Computed properties of Pb2CO2 (I-4m2)

Pb2CO2 was modelled from Sn2CO2 (I-4m2; itself a randomly generated crystal) by replacing Sn by Pb.

The geometry is from PBE+D3(BJ) (GPAW, 800 eV cutoff) under symmetry constraints. Values from the machine-learned potential MACE-MPA-0+D3(BJ) follow a separate relaxation.

Computing times, on virtual CPUs of a shared server
Method | k-points | One run
PBE+D3(BJ) (GPAW) | 7×7×7 | 4.2 min on 2 CPUs
r2SCAN+D3(BJ) (VASP) | 7×7×7 | not given
MACE-MPA-0+D3(BJ) | n/a | under 1 s on 1 CPU
One run is the wall time to compute the 5-atom cell from scratch, at fixed geometry with those k-points, plus any analysis of its bands, orbitals and charges, which differs between methods.

A machine-learned potential finds that this structure, once disturbed, distorts and gains at least 112 meV per atom. The formation energy's elemental references include diamond-cubic C.

data_Pb2CO2
_symmetry_space_group_name_H-M 'I-4m2'
_symmetry_Int_Tables_number 119
_cell_length_a 3.676
_cell_length_b 3.676
_cell_length_c 12.137
_cell_angle_alpha 90
_cell_angle_beta 90
_cell_angle_gamma 90
loop_
_atom_site_label
_atom_site_fract_x
_atom_site_fract_y
_atom_site_fract_z
C1 0 0 0.5
O1 0 0 0.1983
Pb1 0.5 0 0.1093

Pb has 2 C at 2.27 and 2 O at 2.13 Å.

Property | Method and value
Formation energy (eV/atom) | PBE+D3(BJ) gives 0.212, MACE-MPA-0+D3(BJ) gives 0.122
Volume per atom (Å³) | PBE+D3(BJ) gives 16.40, MACE-MPA-0+D3(BJ) gives 16.81

It has no band gap in PBE+D3(BJ).

At 0 K, MACE-MPA-0+D3(BJ) finds it unstable against strain. In PBE+D3(BJ) it is unstable against its elements.